Relaxed surfaces of AgHg2AlTe4 (I-4)

Miller indices refer to the conventional cell with roughly a = 6.4 Å, c = 12.7 Å. A slab's termination, or an adsorbate's site, needn't be the most stable one. Unless it was free, the lattice is the bulk crystal's, which may come from another functional.

A (001) slab (2 Ag, 2 Al, 4 Hg and 8 Te atoms), relaxed in r2SCAN+rVV10 with the first 6 atoms held:
16
Lattice="6.3725 0 0 0 6.3725 0 0 0 27.1635" pbc="T T F"
Te 4.658 1.529 11.945
Te 1.714 4.844 11.945
Hg 0 0 13.582
Ag 3.186 3.186 13.582
Te 1.529 1.714 15.218
Te 4.844 4.658 15.218
Ag 0 0 8.712
Te 1.978 1.699 8.771
Te 4.395 4.673 8.771
Hg 0 3.186 10.147
Al 3.186 0 10.366
Hg 3.186 0 16.681
Al 0 3.186 16.767
Te 5.157 1.459 18.434
Te 1.216 4.913 18.434
Hg 3.186 3.186 18.631

A (001) slab (2 Ag, 2 Al, 4 Hg and 8 Te atoms), relaxed in r2SCAN+rVV10 with the first 8 atoms held:
16
Lattice="6.3725 0 0 0 6.3725 0 0 0 25.5269" pbc="T T F"
Te 4.658 1.529 10.309
Te 1.714 4.844 10.309
Hg 0 0 11.945
Ag 3.186 3.186 11.945
Te 1.529 1.714 13.582
Te 4.844 4.658 13.582
Hg 3.186 0 15.136
Al 0 3.186 15.136
Te 1.089 0.926 7.148
Te 5.283 5.446 7.148
Al 3.186 0 8.727
Hg 0 3.186 8.826
Te 4.643 1.946 16.667
Te 1.73 4.427 16.667
Ag 0 0 16.813
Hg 3.186 3.186 19.875

A (102) slab (5 Ag, 5 Al, 10 Hg and 20 Te atoms), relaxed in r2SCAN+rVV10 with the first 8 atoms held:
40
Lattice="6.3725 0 0 0 18.0372 0 0 0 23.6082" pbc="T T F"
Te 4.715 6.834 11.709
Hg 0 0.013 11.824
Hg 0 4.522 11.824
Ag 0 9.032 11.824
Te 4.901 11.361 11.808
Al 0 13.541 11.824
Te 4.658 2.251 11.899
Te 4.844 15.681 11.881
Te 4.649 11.286 6.889
Te 4.845 2.157 6.966
Te 4.614 16.023 7.129
Te 4.527 6.783 7.362
Ag 5.724 13.613 7.806
Al 5.87 0.043 7.979
Hg 5.951 4.487 7.973
Hg 6.01 9.181 7.977
Ag 3.469 2.192 9.361
Hg 3.457 11.452 9.355
Te 1.578 0.086 9.481
Hg 3.184 15.64 9.534
Te 1.803 4.479 9.617
Al 3.131 6.759 9.571
Te 1.418 13.459 9.603
Te 1.783 9.001 9.703
Te 1.601 13.726 13.912
Te 1.769 -0.001 14.037
Hg 3.065 11.337 14.023
Al 3.162 2.244 14.115
Te 1.603 8.906 14.084
Te 1.606 4.378 14.16
Hg 3.418 6.499 14.198
Ag 3.531 15.836 14.353
Al 5.933 9.074 15.589
Hg 5.888 13.651 15.734
Hg 5.906 18.022 15.731
Ag 5.764 4.571 15.754
Te 4.437 2.282 16.36
Te 4.709 11.179 16.404
Te 4.802 7 16.568
Te 4.692 15.812 16.836

A (101) slab (6 Ag, 6 Al, 12 Hg and 24 Te atoms), relaxed in r2SCAN+rVV10 with the first 26 atoms held:
48
Lattice="7.8122 0 0 -2.6141 11.6368 0 0 0 31.5042" pbc="T T F"
Ag 5.213 1.161 11.476
Ag 0 6.979 11.476
Te 3.952 3.54 12.062
Te -1.261 9.358 12.062
Hg 1.307 2.906 12.901
Hg 3.906 8.724 12.901
Te 0.06 5.34 13.69
Te 2.66 11.159 13.69
Hg 5.213 4.651 14.327
Hg 0 10.469 14.327
Te 1.201 1.137 15.13
Te 3.8 6.956 15.13
Al 6.52 0.577 15.752
Al 1.307 6.396 15.752
Te 5.227 2.767 16.425
Te 0.014 8.585 16.425
Ag 2.614 2.322 17.177
Ag 5.213 8.14 17.177
Te 1.353 4.701 17.763
Te 3.952 10.519 17.763
Hg 6.52 4.067 18.603
Hg 1.307 9.885 18.603
Te 2.675 0.683 19.392
Te 5.274 6.501 19.392
Hg 2.614 5.812 20.028
Hg -2.599 11.63 20.028
Te -2.076 10.314 7.656
Te 2.749 4.382 7.953
Hg 3.568 1.95 8.603
Hg 3.961 8.924 8.976
Te 6.43 6.002 9.188
Hg 0.248 3.832 9.306
Te 1.457 11.159 9.472
Al -1.134 10.975 9.979
Al 4.108 5.241 10.093
Te 0.094 1.509 10.748
Te 2.647 7.371 10.709
Te 6.465 2.338 20.835
Te 1.13 8.129 20.777
Al 3.892 1.96 21.403
Al -1.318 7.336 21.586
Te 5.027 9.588 22.039
Te 2.771 4.12 22.233
Ag 0.05 4.219 22.341
Ag 2.241 9.955 22.42
Hg -0.708 10.891 23.062
Te 4.104 0.577 23.697
Te -1.231 6.126 23.736

A (105) slab (5 Ag, 5 Al, 10 Hg and 20 Te atoms), relaxed in r2SCAN+rVV10 with the first 16 atoms held:
40
Lattice="6.3725 0 0 -3.1863 17.1619 0 0 0 27.646" pbc="T T F"
Te -1.714 10.316 11.705
Ag 3.186 5.331 11.939
Te 4.844 0.173 12.242
Hg 0 12.433 12.532
Te 1.714 7.478 12.842
Hg 0 2.373 13.124
Te -1.658 14.602 13.337
Al 3.186 9.475 13.717
Te 4.658 4.401 14.075
Ag 0 16.577 14.309
Te 1.658 11.419 14.612
Hg 0 6.517 14.901
Te 1.714 1.563 15.212
Hg 3.186 13.619 15.494
Te 4.715 8.687 15.707
Al 3.186 3.56 16.086
Te 4.324 2.482 8.057
Ag 6.036 0.576 8.639
Te -1.778 15.874 9.223
Te 4.517 6.238 9.564
Al -0.727 3.942 9.687
Hg 3.141 0.718 10.027
Te 1.232 13.766 10.287
Ag 2.864 11.794 10.56
Te 1.442 3.335 10.903
Hg -0.415 7.818 11.179
Al 3.113 15.301 11.333
Te 1.341 15.572 16.427
Ag 0.241 10.54 16.868
Te 1.507 5.363 17.049
Hg -0.071 0.469 17.198
Hg 2.638 7.903 17.411
Te -1.486 12.657 17.536
Te 4.877 2.942 18.043
Al -0.124 14.696 18.513
Hg 3.114 1.148 18.913
Hg 2.521 12.054 19.087
Te 1.409 9.551 19.153
Te -1.905 16.481 19.483
Te 1.506 14.223 20.417

A (103) slab (3 Ag, 3 Al, 6 Hg and 12 Te atoms), relaxed in r2SCAN+rVV10 with the first 10 atoms held:
24
Lattice="6.3725 0 0 -3.1863 11.4933 0 0 0 24.5745" pbc="T T F"
Ag 3.186 6.193 10.298
Te 1.714 8.481 10.738
Al 3.186 10.615 11.182
Te 4.844 1.209 11.658
Hg 0 3.543 12.067
Te 4.658 5.723 12.579
Hg 0 7.965 12.952
Te -1.658 10.254 13.292
Ag 3.186 0.894 13.836
Te 1.714 3.181 14.277
Te 4.821 2.283 7.118
Te -1.684 6.448 7.909
Al -0.529 4.208 8.363
Te -1.939 11.021 8.914
Hg -0.57 8.624 9.112
Hg 3.256 1.478 9.23
Te 1.591 3.973 9.805
Al 3.135 5.403 14.738
Hg 2.72 10.524 15.067
Te 1.786 7.629 15.156
Hg -0.564 2.877 15.864
Ag -0.205 6.411 16.314
Te 4.344 0.597 16.468
Te 4.203 4.883 17.064
